Relaxed structures from a DFT study of these cases:
- H2 adsorbed on β-Si3N4(0001) with 6.0 OH and 6.0 NH per nm², carrying the product of O-H* + Ru(EtCp)2 → O-Ru(EtCp)* + EtCpH
- the reaction Ru(EtCp)* + H2 → RuH(EtCp)* + H* (with that H on an atom that held the fragment) on β-Si3N4(0001) with 6.0 OH and 6.0 NH per nm², carrying the product of O-H* + Ru(EtCp)2 → O-Ru(EtCp)* + EtCpH
- the reaction Ru(EtCp)* + H2 → RuH* + EtCpH on β-Si3N4(0001) with 6.0 OH and 6.0 NH per nm², carrying the product of O-H* + Ru(EtCp)2 → O-Ru(EtCp)* + EtCpH

They can include metastable forms and reference structures, such as a clean host or a free molecule. Learned potentials proposed many of the starting structures, and made any amorphous part.

A slab (C7H46N60O9RuSi45), relaxed in r2SCAN+rVV10 with the first 60 atoms held:
168
Lattice="13.1581 0 0 -6.5791 11.3953 0 0 0 27.5" pbc="T T F"
H 10.907 0.976 6
H 6.859 1.361 6
H 1.971 1.461 6
H 4.328 4.775 6
H 0.28 5.159 6
H 8.55 5.26 6
H -2.251 8.573 6
H 6.859 8.958 6
H 1.971 9.058 6
H 4.546 1.866 6.36
H -0.657 2.727 6.36
H 9.268 3.005 6.359
H -2.033 5.664 6.36
H 5.922 6.525 6.36
H 2.69 6.803 6.359
H 4.546 9.463 6.36
H -0.657 10.323 6.36
H -3.89 10.602 6.359
N 8.772 0 7.197
Si 10.487 0.212 7.197
Si 7.731 1.378 7.197
Si 1.52 2.207 7.197
N -0.203 2.392 7.197
N 4.609 2.426 7.197
N 8.752 2.779 7.197
N 2.193 3.798 7.197
Si 3.908 4.011 7.197
Si 1.152 5.177 7.197
Si 8.099 6.006 7.197
N -1.97 6.225 7.197
N 6.376 6.19 7.197
N 2.173 6.577 7.197
N -4.386 7.597 7.197
Si -2.672 7.809 7.197
Si 7.731 8.975 7.197
Si 1.52 9.804 7.197
N -0.203 9.989 7.197
N 4.609 10.023 7.197
N -4.406 10.375 7.197
N 4.386 0 8.649
N 10.985 1.02 8.649
N 1.97 1.372 8.649
N 6.782 1.406 8.649
Si 5.059 1.591 8.649
Si -1.152 2.42 8.649
Si 9.251 3.586 8.649
N -2.193 3.798 8.649
N 4.406 4.818 8.649
N 0.203 5.205 8.649
N 8.549 5.171 8.649
Si -1.52 5.39 8.649
Si 5.427 6.218 8.649
Si 2.672 7.384 8.649
N 4.386 7.597 8.649
N -2.173 8.617 8.649
N 1.97 8.969 8.649
N 6.782 9.003 8.649
Si 5.059 9.188 8.649
Si -1.152 10.017 8.649
Si -3.908 11.183 8.649
N 8.775 0.005 10.116
Si 10.493 0.201 10.098
Si 7.738 1.391 10.102
Si 1.503 2.209 10.098
N -0.222 2.4 10.1
N 4.615 2.407 10.102
N 8.762 2.796 10.1
N 2.194 3.797 10.123
Si 3.915 3.993 10.099
Si 1.161 5.189 10.098
Si 8.08 6.003 10.103
N -1.968 6.208 10.098
N 6.356 6.191 10.102
N 2.186 6.589 10.099
N 8.766 7.593 10.143
Si -2.67 7.796 10.098
Si 7.739 8.987 10.095
Si 1.511 9.808 10.098
N -0.216 9.992 10.101
N 4.621 10.009 10.1
N -4.401 10.387 10.093
N 10.999 0.995 11.55
N 1.936 1.372 11.549
N 0.22 5.225 11.549
N -2.194 8.604 11.536
N 1.985 8.99 11.54
N 6.797 9.012 11.548
N 6.798 1.42 11.554
Si 5.079 1.577 11.566
Si -1.165 2.41 11.564
Si 9.246 3.601 11.564
N 4.416 4.787 11.553
N 8.519 5.178 11.561
Si -1.5 5.395 11.564
Si 5.409 6.199 11.562
Si 2.663 7.408 11.56
Si 5.07 9.179 11.56
Si -1.162 9.994 11.567
Si -3.909 11.201 11.551
N -2.196 11.391 11.644
N -2.193 3.806 11.666
N 4.386 7.592 11.661
N -0.159 9.942 12.939
Si 10.464 0.219 13.013
Si 7.718 1.337 13.031
Si 1.535 2.212 13.018
N -0.169 2.424 12.972
N 4.562 2.437 12.968
N 8.769 2.708 12.956
Si 3.888 4.011 13.019
Si 1.152 5.159 13.016
Si 8.101 5.989 13.043
N 6.405 6.23 12.971
N -2.01 6.267 12.961
N 2.178 6.531 12.962
Si -2.642 7.865 13.037
Si 7.724 8.968 13.007
Si 1.523 9.803 13.018
N 4.574 10.037 12.974
N -4.386 10.321 12.956
N 2.193 11.383 13.142
N 2.189 3.795 13.154
N 8.766 7.587 13.287
H 4.125 1.811 13.643
H 9.544 2.606 13.612
H -0.472 3.142 13.63
H -2.455 5.65 13.639
H 2.94 6.457 13.634
H 6.091 6.942 13.629
H 4.078 9.417 13.617
H -3.567 10.167 13.556
H -0.686 9.916 13.81
H 8.437 4.122 14.1
H 1.918 0.404 14.179
H 11.847 1.404 14.225
H 5.271 5.189 14.234
H 5.992 9.623 14.157
O 10.934 1.083 14.317
O 2.05 1.36 14.312
H 6.044 1.995 14.274
O 4.355 4.879 14.322
O 0.171 5.134 14.323
O 8.579 5.071 14.299
H -0.535 5.798 14.257
H 1.829 8.045 14.283
O -2.316 8.787 14.304
O 2.061 8.984 14.327
O 6.735 9.003 14.309
O 6.783 1.375 14.358
H -3.013 6.734 15.601
Ru -3.83 8.035 15.556
H 7.619 5.993 16.759
C 8.31 6.778 17.031
H 6.98 8.574 16.962
C 7.95 8.139 17.148
H -0.878 7.517 17.231
H -2.973 5.714 17.424
H -1.28 9.215 17.391
C -2.94 7.901 17.53
C -3.988 8.858 17.466
H -3.877 9.93 17.57
C -3.569 6.542 17.812
C -1.505 8.221 17.786
H 9.413 6.364 18.885
C -1.157 8.15 19.276
H -0.107 8.395 19.438
H -1.334 7.149 19.674
H -1.763 8.852 19.852
